Relaxed point defects in GeCuPSe (Pca21)

Each is one defect in a periodic cell, named by the atoms that it adds and removes. Nearby atoms may have rearranged, and its site needn't be the most stable one. Unless it was free, the lattice is the bulk crystal's, which may come from another functional.

One interstitial P atom (Cu16Ge16P17Se16, charge -2, atomic moments summing to 0.7 μB), relaxed in r2SCAN:
65
Lattice="-6.6342 -7.7348 6.323 6.6342 -7.7348 6.323 -6.6342 7.7348 6.323" pbc="T T T"
Se 0.476 -2.902 2.432
Ge -0.543 -0.871 3.103
P 2.735 -6.683 5.501
P -0.537 -1.006 5.494
P -3.795 1.012 5.505
Se -0.514 -4.851 5.631
Se -3.644 -3.026 5.594
Ge -6 -6.836 6.208
Ge 0.481 -6.901 6.275
Cu -5.895 -2.863 6.318
Cu 0.554 -2.737 6.338
Ge -2.744 -0.952 6.283
Ge -5.986 0.925 6.304
Cu -2.76 2.772 6.328
Cu 3.847 -4.991 6.355
Cu -6.193 4.993 6.378
Cu -2.839 -5.406 6.513
P -2.178 -7.423 7.444
P 3.866 -8.713 8.681
P 0.525 -6.753 8.663
P -5.986 -6.743 8.656
Se 3.788 -4.792 8.726
Se -6.011 -3.037 8.687
Se 0.515 -2.868 8.726
P -2.79 -0.984 8.679
P -6.029 1.032 8.659
Se -2.863 3.007 8.711
Se 0.49 -10.619 8.754
Se -2.884 -4.777 8.884
P -2.766 -8.572 9.141
Ge -7.019 -1.007 9.285
Ge 2.749 -6.788 9.444
Cu -7.196 -5.045 9.407
Cu -0.539 -4.974 9.449
Ge -0.589 -0.901 9.44
Ge -3.832 0.981 9.448
Cu -3.898 -10.427 9.533
Cu 2.796 -10.446 9.545
Ge -0.489 -8.651 9.648
Cu -3.826 -2.676 9.585
Cu -7.137 2.712 9.571
Ge -3.959 -6.694 9.987
P -10.6 1.016 11.301
P -7.113 -1.082 11.587
Se -0.43 -4.854 11.838
Se -7.156 -4.777 11.802
P -0.588 -1.009 11.82
Se -0.504 -12.563 11.928
Se -3.78 -10.638 11.918
Se -10.536 -2.945 11.934
Se -3.848 -2.858 11.935
P -0.345 -8.816 11.967
Ge -9.421 -0.892 11.958
P -3.897 -6.68 12.472
Ge -2.781 -0.861 12.613
Ge -2.635 -8.689 12.671
Ge -6.237 -6.768 12.668
Cu -2.666 -4.823 12.668
Cu -6.168 -2.742 12.694
P -2.633 -8.786 15.004
P -6.329 -6.646 14.978
Ge -3.944 -6.762 15.138
Se -2.73 -4.688 15.071
Cu -3.824 -10.445 15.859
Cu -7.26 -4.893 15.896

One interstitial Cu atom (Cu17Ge16P16Se16, charge +1), loosely relaxed in r2SCAN:
65
Lattice="-6.6342 -7.7348 6.323 6.6342 -7.7348 6.323 -6.6342 7.7348 6.323" pbc="T T T"
Se 0.483 -2.896 2.419
Ge -0.569 -0.908 3.121
P 2.788 -6.716 5.507
Se -3.767 -2.862 5.492
P -0.538 -1.017 5.507
P -3.858 1.041 5.501
Se -0.43 -4.814 5.572
Ge -6.068 -6.827 6.278
Ge 0.577 -6.824 6.288
Cu -2.66 -5.07 6.297
Ge -2.741 -0.874 6.286
Ge -6.068 0.943 6.277
Cu 3.866 -4.991 6.363
Cu -6.162 -2.704 6.356
Cu 0.568 -2.723 6.354
Cu -2.773 2.752 6.366
Cu -6.078 4.998 6.364
Cu -4.519 -4.043 7.472
Se 0.462 -10.651 8.728
P -2.78 -8.797 8.669
P 3.857 -8.751 8.656
P -6.087 -6.702 8.663
P 0.54 -6.719 8.667
Se 3.784 -4.831 8.739
Se 0.499 -2.886 8.725
P -2.784 -1.027 8.665
P -6.086 1.061 8.659
Se -2.831 2.898 8.746
Se -2.776 -4.908 8.792
Se -6.247 -2.897 8.811
Cu 2.75 -10.502 9.405
Ge -0.565 -8.654 9.433
Ge 2.752 -6.827 9.441
Ge -0.566 -0.915 9.446
Ge -3.879 0.913 9.447
Cu -3.868 -10.51 9.528
Ge -3.897 -6.895 9.469
Ge -7.23 -0.824 9.451
Cu -7.184 2.77 9.52
Cu -7.23 -5.043 9.552
Cu -0.403 -4.942 9.565
Cu -3.888 -2.727 9.55
P -0.562 -8.707 11.818
P -3.867 -6.721 11.845
P -7.174 -1.01 11.828
P -0.538 -1.028 11.827
P -10.494 0.991 11.813
Se -0.482 -12.559 11.907
Se -3.79 -10.647 11.904
Se -7.129 -4.829 11.913
Se -0.496 -4.803 11.919
Se -10.44 -2.917 11.902
Se -3.814 -2.911 11.912
Ge -2.768 -8.65 12.613
Ge -6.083 -6.819 12.611
Ge -9.388 -0.933 12.606
Ge -2.751 -0.917 12.596
Cu -2.781 -4.992 12.676
Cu -6.101 -2.742 12.672
P -2.793 -8.755 14.992
P -6.116 -6.711 14.993
Se -2.83 -4.844 15.057
Ge -3.9 -6.827 15.752
Cu -3.859 -10.482 15.854
Cu -7.186 -4.986 15.851

One interstitial Ge atom (Cu16Ge17P16Se16, charge +2), loosely relaxed in r2SCAN:
65
Lattice="-6.6342 -7.7348 6.323 6.6342 -7.7348 6.323 -6.6342 7.7348 6.323" pbc="T T T"
Se 0.492 -2.931 2.417
Ge -0.55 -0.948 3.113
P 2.76 -6.638 5.484
Se -3.781 -2.913 5.537
P -0.544 -1.066 5.496
P -3.892 0.998 5.498
Se -0.479 -4.842 5.567
Ge -6.027 -6.823 6.23
Cu -6.063 -2.79 6.209
Ge 0.563 -6.83 6.278
Cu -2.755 -4.977 6.307
Ge -2.757 -0.919 6.26
Ge -6.101 0.895 6.267
Cu 3.87 -4.957 6.36
Cu 0.548 -2.774 6.355
Cu -3.016 2.787 6.419
Cu -6.112 4.972 6.37
P -2.743 -8.811 8.631
P -6.058 -6.774 8.619
Se -6.166 -2.886 8.639
P -2.744 -0.96 8.641
P 3.872 -8.736 8.662
P 0.544 -6.724 8.658
Se -2.787 -4.853 8.684
Se 3.789 -4.83 8.726
Se 0.486 -2.924 8.727
P -6.091 1.039 8.65
Se -2.826 2.937 8.754
Ge -0.536 -8.673 9.416
Ge -3.828 -6.893 9.389
Ge 2.751 -6.826 9.447
Ge -7.2 -0.867 9.44
Ge -0.533 -0.924 9.434
Ge -3.876 0.948 9.427
Cu -3.871 -10.478 9.522
Cu 2.794 -10.481 9.479
Cu -7.226 -5.035 9.464
Cu -0.518 -4.994 9.51
Cu -3.808 -2.703 9.458
Cu -7.19 2.743 9.511
Ge -5.104 -4.461 10.623
P -0.556 -8.768 11.803
P -3.879 -6.698 11.773
P -7.148 -1.054 11.805
P -0.506 -1.02 11.82
P -10.445 1.015 11.799
Se -0.496 -12.586 11.876
Se -3.808 -10.647 11.898
Se -0.491 -4.836 11.883
Se -10.483 -2.884 11.86
Se -3.672 -2.782 11.944
Se -7.325 -4.894 11.977
Ge -2.765 -8.662 12.596
Ge -6.09 -6.891 12.62
Cu -6.05 -2.84 12.615
Ge -9.371 -0.937 12.576
Ge -2.667 -0.708 12.637
Cu -2.773 -5.001 12.662
P -2.766 -8.769 14.977
P -6.084 -6.719 14.993
Se -2.825 -4.834 15.035
Se -6.117 -2.928 15.024
Ge -3.858 -6.826 15.74
Cu -3.863 -10.485 15.813
Cu -7.164 -4.987 15.819

One interstitial Ge atom (Cu16Ge17P16Se16, charge +1, atomic moments summing to 0.6 μB), loosely relaxed in r2SCAN:
65
Lattice="-6.6342 -7.7348 6.323 6.6342 -7.7348 6.323 -6.6342 7.7348 6.323" pbc="T T T"
Ge -0.531 -0.977 3.115
P 2.755 -6.639 5.481
Se -3.798 -2.911 5.543
P -0.548 -1.072 5.505
P -3.896 1.004 5.503
Se -0.49 -4.839 5.566
Ge -6.002 -6.824 6.233
Cu -6.077 -2.788 6.238
Ge 0.564 -6.827 6.275
Cu -2.765 -4.971 6.315
Ge -2.762 -0.918 6.262
Ge -6.105 0.907 6.265
Cu 3.869 -4.966 6.357
Cu 0.548 -2.778 6.352
Cu -3.035 2.797 6.417
Cu -6.128 4.982 6.359
P -2.752 -8.802 8.639
P -6.074 -6.78 8.616
P -2.746 -0.961 8.642
P -6.081 1.07 8.631
P 3.892 -8.729 8.674
P 0.558 -6.736 8.657
Se -2.757 -4.857 8.692
Se 3.782 -4.828 8.723
Se -6.172 -2.915 8.666
Se 0.509 -2.919 8.73
Se -6.131 4.761 8.73
Se -2.81 2.941 8.752
Ge -0.539 -8.676 9.421
Ge -3.843 -6.878 9.391
Cu -3.8 -2.716 9.448
Ge -7.173 -0.851 9.432
Ge -0.528 -0.919 9.434
Ge -3.874 0.957 9.424
Cu -3.867 -10.483 9.525
Cu 2.799 -10.471 9.484
Ge 2.765 -6.833 9.455
Cu -7.246 -5.071 9.485
Cu -0.486 -4.999 9.503
Cu -7.199 2.737 9.513
Ge -5.129 -4.471 10.597
P -0.556 -8.765 11.811
P -3.892 -6.691 11.776
P -7.15 -1.044 11.803
P -0.499 -0.993 11.817
P -10.427 1.016 11.791
Se -0.492 -12.591 11.879
Se -3.81 -10.656 11.906
Se -0.502 -4.831 11.874
Se -10.496 -2.876 11.857
Se -3.704 -2.794 11.932
Se -7.346 -4.902 11.981
Ge -2.775 -8.658 12.592
Ge -6.102 -6.888 12.624
Cu -6.07 -2.84 12.599
Ge -9.367 -0.937 12.579
Ge -2.673 -0.728 12.634
Cu -2.785 -4.997 12.66
P -2.745 -8.754 14.975
P -6.08 -6.717 14.989
Se -2.827 -4.824 15.033
Se -6.113 -2.927 15.018
Ge -3.844 -6.826 15.74
Cu -3.84 -10.469 15.813
Cu -7.155 -4.987 15.818

Se in place of one Cu atom (Cu15Ge16P16Se17, charge +1), relaxed in r2SCAN:
64
Lattice="-6.6342 -7.7348 6.323 6.6342 -7.7348 6.323 -6.6342 7.7348 6.323" pbc="T T T"
Se 0.483 -2.928 2.429
Ge -0.56 -0.936 3.124
Se -3.402 -2.932 5.409
P -0.482 -0.985 5.508
P -3.853 1.029 5.48
Se -0.489 -4.825 5.593
Ge -6.118 -6.914 6.266
Ge 0.578 -6.809 6.277
Cu 3.899 -5.036 6.33
Cu 0.576 -2.735 6.344
Ge -2.678 -0.853 6.286
Ge -6.06 1.086 6.296
Cu -2.762 -5.083 6.39
Cu -2.772 2.742 6.352
Cu -6.055 4.999 6.383
Se -5.74 -2.186 6.458
P 3.864 -8.763 8.637
P -2.8 -8.786 8.662
P -6.108 -6.756 8.654
P 0.532 -6.705 8.657
Se -2.859 -4.845 8.746
Se 3.766 -4.841 8.717
Se 0.488 -2.93 8.716
P -2.804 -1.057 8.659
P -6.099 1.05 8.679
Se -2.833 2.888 8.73
Se 0.456 -10.689 8.797
Se -6.259 -2.938 8.878
Cu 2.761 -10.52 9.409
Ge -0.569 -8.656 9.367
Ge -3.896 -6.849 9.436
Ge 2.747 -6.839 9.419
Ge -0.573 -0.953 9.427
Ge -3.881 0.897 9.433
Cu -3.862 -10.516 9.52
Cu -7.252 -5.072 9.537
Cu -0.555 -4.986 9.516
Cu -3.94 -2.774 9.505
Ge -7.246 -0.841 9.485
Cu -7.189 2.753 9.539
P -0.639 -8.469 11.785
P -3.838 -6.717 11.825
P -0.556 -1.101 11.804
P -10.532 0.978 11.829
P -3.848 1.003 11.812
Se -3.785 -10.691 11.897
Se -7.119 -4.801 11.896
Se -0.505 -4.708 11.889
Se -10.436 -2.924 11.908
Se -3.86 -2.91 11.895
P -7.187 -1.005 11.862
Se -0.46 -12.665 11.951
Ge -2.843 -8.68 12.648
Ge -6.047 -6.788 12.603
Ge -9.409 -0.926 12.604
Ge -2.756 -0.934 12.583
Cu -2.78 -4.968 12.654
Cu -6.125 -2.727 12.745
P -2.814 -8.779 15.024
P -6.127 -6.725 14.994
Se -2.831 -4.874 15.043
Ge -3.919 -6.837 15.77
Cu -3.876 -10.514 15.859
Cu -7.219 -5.055 15.923

P in place of one Se atom (Cu16Ge16P17Se15, charge -1), relaxed in r2SCAN:
64
Lattice="-6.6342 -7.7348 6.323 6.6342 -7.7348 6.323 -6.6342 7.7348 6.323" pbc="T T T"
Se 0.478 -2.9 2.419
Ge -0.558 -0.897 3.118
P -3.858 -6.709 5.508
P 2.774 -6.709 5.503
P -0.544 -1.014 5.51
P -3.853 1.019 5.508
Se -0.484 -4.822 5.581
Se -3.817 -2.906 5.581
Ge -6.073 -6.812 6.289
Ge 0.551 -6.83 6.277
Ge -2.76 -0.922 6.294
Ge -6.064 0.903 6.308
Cu -2.77 -4.984 6.368
Cu 3.868 -4.992 6.363
Cu 0.545 -2.739 6.359
Cu -2.759 2.746 6.352
Cu -6.09 4.993 6.359
Cu -6.1 -2.73 6.492
Se 0.477 -10.63 8.75
P -2.778 -8.752 8.673
P 3.856 -8.749 8.673
P -6.109 -6.679 8.68
P 0.538 -6.705 8.669
P -6.12 -2.941 8.716
Se 0.483 -2.9 8.744
P -2.795 -1.054 8.684
P -6.116 0.994 8.685
Se -2.837 2.897 8.742
Se -2.837 -4.814 8.756
Se 3.835 -4.825 8.75
Ge -3.885 -6.812 9.436
Ge 2.756 -6.804 9.438
Ge -7.124 -1.055 9.384
Ge -0.569 -0.905 9.436
Ge -3.897 0.9 9.435
Cu -3.862 -10.48 9.519
Cu 2.772 -10.474 9.523
Ge -0.564 -8.632 9.462
Cu -0.549 -4.984 9.525
Cu -7.092 -4.835 9.466
Cu -4.016 -2.73 9.489
Cu -7.182 2.74 9.524
P -3.855 -6.721 11.827
P -7.173 -1.017 11.804
P -0.541 -1.016 11.828
Se -0.477 -12.556 11.9
Se -3.8 -10.638 11.903
P -0.529 -8.776 11.852
Se -7.106 -4.819 11.881
Se -0.478 -4.839 11.91
Se -10.436 -2.901 11.902
Se -3.8 -2.899 11.894
Ge -2.749 -8.649 12.628
Ge -6.073 -6.808 12.609
Ge -9.371 -0.909 12.601
Ge -2.757 -0.911 12.607
Cu -2.776 -4.987 12.673
Cu -6.093 -2.733 12.69
P -2.761 -8.75 15.001
P -6.086 -6.7 14.995
Se -2.836 -4.817 15.057
Cu -3.852 -10.484 15.835
Ge -3.867 -6.82 15.762
Cu -7.181 -4.982 15.845

P in place of one Cu atom (Cu15Ge16P17Se16, charge +2), relaxed in r2SCAN:
64
Lattice="-6.6342 -7.7348 6.323 6.6342 -7.7348 6.323 -6.6342 7.7348 6.323" pbc="T T T"
Se 0.493 -2.921 2.445
Ge -0.565 -0.933 3.124
P -3.87 -6.73 5.506
P 2.762 -6.712 5.52
P -0.537 -1.024 5.508
P -3.832 1.087 5.492
Se -0.513 -4.813 5.605
Se -3.759 -2.85 5.574
P -6.127 -2.84 6.243
Ge -6.054 -7.006 6.296
Ge 0.539 -6.82 6.277
Ge -2.72 -0.794 6.327
Ge -6.019 1.065 6.321
Cu -2.799 -5.01 6.385
Cu 3.775 -4.979 6.417
Cu 0.567 -2.737 6.351
Cu -2.739 2.795 6.351
Cu -6.057 4.936 6.391
Se -6.163 -2.881 8.648
P -2.758 -8.768 8.673
P 3.857 -8.751 8.666
P -6.072 -6.761 8.658
P 0.541 -6.697 8.671
Se 0.503 -2.926 8.726
P -2.772 -1.002 8.685
P -6.066 1.085 8.692
Se -2.833 2.929 8.725
Se 0.49 -10.671 8.755
Se -2.837 -4.832 8.751
Se 3.807 -4.807 8.766
Ge -0.53 -8.65 9.415
Ge -3.855 -6.84 9.448
Ge 2.763 -6.81 9.428
Ge -0.54 -0.945 9.446
Ge -7.226 -0.807 9.427
Cu -3.855 -10.48 9.518
Cu 2.756 -10.487 9.514
Cu -7.174 -5.043 9.492
Cu -0.55 -4.977 9.518
Cu -3.858 -2.753 9.488
Ge -3.852 0.943 9.466
Cu -7.181 2.764 9.561
P -0.544 -8.551 11.847
P -3.819 -6.706 11.835
P -0.554 -1.148 11.826
P -7.169 -1.039 11.807
Se -0.621 -12.872 11.862
Se -3.776 -10.642 11.895
Se -7.1 -4.826 11.861
Se -0.512 -4.768 11.896
Se -10.442 -2.893 11.904
Se -3.838 -2.902 11.871
Ge -2.784 -8.646 12.643
Ge -6.05 -6.822 12.595
Ge -9.375 -0.919 12.601
Ge -2.766 -0.925 12.599
Cu -2.789 -4.951 12.703
Cu -6.097 -2.755 12.684
P -2.797 -8.748 15.01
P -6.108 -6.725 14.984
Se -2.825 -4.817 15.086
Ge -3.898 -6.802 15.766
Cu -7.2 -4.997 15.812
Cu -3.869 -10.472 15.854

P in place of one Cu atom (Cu15Ge16P17Se16, charge +1, atomic moments summing to 0.6 μB), loosely relaxed in r2SCAN:
64
Lattice="-6.6342 -7.7348 6.323 6.6342 -7.7348 6.323 -6.6342 7.7348 6.323" pbc="T T T"
Se 0.495 -2.92 2.455
Ge -0.564 -0.933 3.142
P -3.867 -6.738 5.51
P 2.772 -6.712 5.513
Se -3.678 -2.886 5.535
P -0.528 -1.004 5.522
P -3.836 1.057 5.501
Se -0.522 -4.825 5.615
P -6.39 -2.809 6.22
Ge -6.048 -7.048 6.297
Ge 0.553 -6.819 6.279
Cu 0.553 -2.744 6.343
Ge -2.728 -0.86 6.294
Ge -6.042 1.103 6.311
Cu -2.732 2.767 6.347
Cu -2.809 -5.013 6.387
Cu 3.769 -4.969 6.403
Cu -6.016 4.971 6.416
Se -6.198 -2.872 8.593
P -2.737 -8.763 8.681
P 3.868 -8.754 8.655
P -6.065 -6.776 8.661
P 0.543 -6.711 8.684
Se 0.513 -2.927 8.72
P -2.776 -1.014 8.663
P -6.057 1.089 8.691
Se -2.811 2.926 8.727
Se 0.506 -10.681 8.779
Se -2.842 -4.836 8.752
Se 3.808 -4.819 8.762
Ge 2.765 -6.821 9.439
Ge -0.546 -0.951 9.435
Ge -7.229 -0.808 9.418
Cu -3.841 -10.476 9.507
Cu 2.799 -10.495 9.495
Ge -0.516 -8.666 9.453
Ge -3.854 -6.845 9.456
Cu -7.157 -5.034 9.467
Cu -0.545 -4.977 9.516
Cu -3.879 -2.753 9.469
Ge -3.843 0.938 9.457
Cu -7.181 2.761 9.564
P -3.832 -6.697 11.836
P -0.557 -1.176 11.812
P -7.161 -1.027 11.804
Se -0.578 -12.864 11.934
Se -3.787 -10.631 11.891
P -0.56 -8.535 11.89
Se -7.099 -4.795 11.85
Se -0.503 -4.7 11.896
Se -10.415 -2.896 11.917
Se -3.862 -2.892 11.862
Ge -2.795 -8.628 12.645
Ge -6.061 -6.793 12.593
Ge -9.359 -0.91 12.605
Ge -2.762 -0.926 12.59
Cu -2.787 -4.937 12.663
Cu -6.111 -2.737 12.714
P -2.804 -8.749 15.014
P -6.108 -6.719 14.993
Se -2.817 -4.832 15.06
Ge -3.899 -6.806 15.769
Cu -3.86 -10.482 15.866
Cu -7.18 -4.999 15.87

P in place of one Ge atom (Cu16Ge15P17Se16, charge +1), relaxed in r2SCAN:
64
Lattice="-6.6342 -7.7348 6.323 6.6342 -7.7348 6.323 -6.6342 7.7348 6.323" pbc="T T T"
Se 0.491 -2.91 2.422
Ge -0.561 -0.919 3.096
P -3.954 -6.723 5.532
P 2.77 -6.705 5.493
P -0.53 -1.027 5.494
P -3.852 1.022 5.503
Se -0.536 -4.84 5.598
Se -3.799 -2.906 5.577
P -6.053 -6.839 6.268
Ge 0.554 -6.817 6.29
Ge -2.749 -0.911 6.285
Ge -6.067 0.924 6.29
Cu -2.834 -5.019 6.37
Cu 3.887 -4.998 6.354
Cu 0.544 -2.761 6.36
Cu -6.079 -2.743 6.364
Cu -2.738 2.732 6.352
Cu -6.069 5.023 6.366
P -6.094 -6.702 8.58
Se 0.482 -10.654 8.747
P -2.78 -8.762 8.676
P 3.849 -8.756 8.678
P 0.534 -6.711 8.677
Se -2.83 -4.814 8.747
Se 3.789 -4.82 8.732
Se -6.144 -2.889 8.739
P -2.767 -1.022 8.678
P -6.097 1.039 8.675
Se -2.824 2.911 8.738
Se 0.484 -2.902 8.75
Ge -0.559 -8.654 9.442
Ge -3.867 -6.812 9.42
Ge 2.753 -6.814 9.444
Ge -7.2 -0.899 9.439
Ge -0.537 -0.891 9.426
Ge -3.877 0.916 9.431
Cu -3.862 -10.488 9.526
Cu 2.771 -10.485 9.523
Cu -7.178 -4.986 9.451
Cu -0.548 -4.984 9.529
Cu -3.863 -2.74 9.527
Cu -7.185 2.756 9.537
P -0.542 -8.757 11.829
P -3.857 -6.715 11.821
Se -7.097 -4.833 11.838
P -7.189 -1.013 11.827
Se -0.42 -12.658 11.927
Se -3.787 -10.667 11.908
Se -0.481 -4.813 11.909
Se -10.426 -2.927 11.903
Se -3.773 -2.883 11.908
P -0.481 -0.959 11.857
Ge -2.76 -8.656 12.605
Ge -6.071 -6.821 12.575
Ge -9.405 -0.935 12.623
Ge -2.746 -0.88 12.627
Cu -2.77 -4.99 12.682
Cu -6.093 -2.747 12.676
P -2.785 -8.754 14.999
P -6.105 -6.691 14.958
Se -2.838 -4.828 15.07
Ge -3.908 -6.811 15.744
Cu -3.865 -10.477 15.849
Cu -7.186 -4.982 15.856

Cu in place of one Se atom (Cu17Ge16P16Se15, charge +1), relaxed in r2SCAN:
64
Lattice="-6.6342 -7.7348 6.323 6.6342 -7.7348 6.323 -6.6342 7.7348 6.323" pbc="T T T"
Se 0.465 -2.913 2.421
Ge -0.584 -0.904 3.132
P -3.843 -6.715 5.493
P 2.751 -6.7 5.509
P -0.548 -1.004 5.521
P -3.87 1.057 5.512
Se -0.468 -4.821 5.579
Se -3.778 -2.91 5.641
Cu -6.068 -2.77 6.135
Ge -6.058 -6.808 6.275
Ge 0.537 -6.843 6.258
Cu -2.723 -5.011 6.337
Ge -2.76 -0.871 6.287
Ge -6.083 0.96 6.296
Cu 3.779 -4.96 6.374
Cu 0.541 -2.725 6.366
Cu -2.778 2.774 6.37
Cu -6.119 5.008 6.367
Cu -5.917 -3.174 8.648
P -2.776 -8.757 8.651
P 3.83 -8.734 8.688
P -6.078 -6.694 8.666
P 0.509 -6.675 8.651
Se -2.919 -4.818 8.707
Se 3.795 -4.772 8.75
Se 0.478 -2.885 8.742
P -2.784 -0.972 8.671
P -6.125 0.97 8.678
Se 0.496 -10.637 8.784
Se -2.813 2.921 8.753
Ge -7.024 -1.173 9.316
Ge -0.56 -8.634 9.439
Ge 2.735 -6.782 9.449
Ge -3.909 0.956 9.444
Cu -3.879 -10.478 9.488
Ge -3.878 -6.849 9.473
Cu -0.598 -4.937 9.481
Ge -0.548 -0.888 9.456
Cu -7.18 2.717 9.521
Cu 2.78 -10.475 9.568
Cu -7.275 -5.123 9.595
Cu -3.633 -2.759 9.617
P -0.564 -8.701 11.836
P -7.178 -1.038 11.76
P -0.559 -0.995 11.844
Se -3.824 -10.623 11.878
P -3.852 -6.704 11.855
Se -7.12 -4.788 11.913
Se -0.503 -4.796 11.878
Se -10.468 -2.903 11.912
Se -3.847 -2.897 11.937
Se -0.542 -12.542 11.985
Ge -2.775 -8.654 12.633
Ge -6.071 -6.799 12.614
Ge -9.38 -0.924 12.575
Ge -2.781 -0.889 12.616
Cu -2.769 -4.973 12.691
Cu -6.132 -2.706 12.737
P -2.702 -8.773 14.997
P -6.07 -6.7 15.007
Se -2.833 -4.811 15.073
Ge -3.826 -6.835 15.759
Cu -3.886 -10.421 15.857
Cu -7.17 -4.985 15.888

Cu in place of one Se atom (Cu17Ge16P16Se15, charge -1), loosely relaxed in r2SCAN:
64
Lattice="-6.6342 -7.7348 6.323 6.6342 -7.7348 6.323 -6.6342 7.7348 6.323" pbc="T T T"
Se 0.44 -2.937 2.429
Ge -0.591 -0.932 3.149
P 2.752 -6.692 5.53
P -0.563 -0.986 5.546
P -3.891 1.017 5.499
Se -0.492 -4.819 5.589
Se -3.718 -2.916 5.644
Cu -6.006 -2.747 6
Ge -6.041 -6.838 6.311
Ge 0.521 -6.844 6.283
Cu 3.805 -4.917 6.336
Ge -2.769 -0.858 6.322
Ge -6.077 0.949 6.338
Cu -2.806 2.742 6.347
Cu -2.745 -5.055 6.379
Cu 0.498 -2.726 6.386
Cu -6.142 5.009 6.374
Cu -7.694 -3.121 7.765
P 3.83 -8.771 8.694
P -2.812 -8.735 8.666
P -6.092 -6.725 8.705
P 0.556 -6.701 8.667
Se -2.86 -4.831 8.748
Se 3.856 -4.634 8.72
P -2.794 -0.95 8.694
P -6.146 0.955 8.7
Se -2.823 2.934 8.739
Se 0.461 -10.624 8.788
Se 0.461 -2.885 8.764
Ge -6.846 -1.347 9.284
Ge -0.585 -8.602 9.438
Ge 2.791 -6.775 9.423
Cu -3.908 -10.461 9.47
Ge -3.888 -6.829 9.512
Cu -0.552 -4.982 9.517
Ge -0.554 -0.873 9.467
Ge -3.929 0.976 9.455
Cu -7.227 2.707 9.515
Cu 2.721 -10.437 9.593
Cu -7.276 -5.129 9.603
Cu -3.566 -2.753 9.635
Se -3.873 -10.628 11.847
P -0.562 -8.706 11.825
P -7.205 -0.997 11.769
P -10.509 1.017 11.807
Se -0.493 -12.559 11.947
P -3.843 -6.715 11.893
Se -7.129 -4.792 11.929
Se -0.505 -4.81 11.908
Se -10.478 -2.892 11.941
Se -3.87 -2.906 11.936
P -0.575 -0.996 11.85
Ge -9.386 -0.894 12.599
Ge -2.794 -0.907 12.632
Ge -2.758 -8.707 12.668
Ge -6.066 -6.799 12.65
Cu -2.779 -4.96 12.713
Cu -6.168 -2.681 12.736
P -2.549 -8.946 14.964
P -6.031 -6.719 15.035
Se -2.874 -4.73 15.092
Ge -3.715 -6.882 15.731
Cu -7.175 -4.996 15.833
Cu -3.944 -10.378 15.899

Cu in place of one Se atom (Cu17Ge16P16Se15, charge -3), loosely relaxed in r2SCAN:
64
Lattice="-6.6342 -7.7348 6.323 6.6342 -7.7348 6.323 -6.6342 7.7348 6.323" pbc="T T T"
Se 0.364 -2.875 2.452
Ge -0.626 -0.832 3.18
P 2.757 -6.715 5.51
P -3.902 1.024 5.517
P -3.922 -6.654 5.558
Se -0.476 -4.796 5.643
Se -3.593 -2.921 5.603
P -0.512 -0.944 5.567
Cu -2.819 2.835 6.237
Ge -2.728 -0.841 6.327
Ge -6.077 -6.865 6.357
Ge 0.548 -6.81 6.352
Cu 3.774 -4.963 6.387
Cu 0.591 -2.686 6.394
Ge -6.1 0.87 6.358
Cu -6.09 4.992 6.373
Cu -2.738 -5.04 6.492
P 3.798 -8.876 8.702
P -2.95 -8.612 8.686
P 0.398 -6.668 8.742
P -6.248 -6.541 8.706
P -2.811 -0.97 8.702
P -6.138 0.928 8.733
Se -2.94 3.027 8.655
Se 0.41 -10.527 8.842
Se 3.465 -5.028 8.752
Se -2.945 -4.617 8.83
Se 0.682 -2.739 8.806
P -8.134 -2.514 8.953
Cu -7.41 -4.719 9.324
Ge -0.571 -0.813 9.426
Ge -3.917 1.013 9.422
Cu 2.766 -10.66 9.545
Cu -3.975 -10.379 9.535
Ge -0.77 -8.532 9.517
Ge 2.582 -7.015 9.482
Ge -4.012 -6.641 9.541
Cu -0.572 -4.826 9.542
Cu -4.109 -2.508 9.631
Ge -6.284 -1.372 9.612
Cu -7.232 2.68 9.569
Cu 0.751 -10.486 11.59
Se -0.53 -12.674 11.757
Se -7.141 -4.758 11.812
Se -10.458 -2.762 11.835
P -0.575 -1.025 11.842
Se -3.772 -10.621 11.916
P -0.631 -8.756 11.867
P -3.837 -6.794 11.863
P -7.122 -0.972 11.888
Se -0.5 -4.837 11.965
Se -3.819 -2.941 11.99
Ge -6.022 -6.721 12.614
Ge -2.787 -0.917 12.629
Ge -9.376 -0.811 12.624
Cu -2.816 -5.03 12.742
Cu -6.129 -2.748 12.762
Ge -2.738 -8.757 13.192
Cu -0.861 -11.031 13.374
P -6.116 -6.626 15.004
Se -2.912 -5.046 15.144
Cu -7.306 -4.894 15.645
Cu -3.633 -9.652 15.803
Ge -3.913 -7.214 15.808
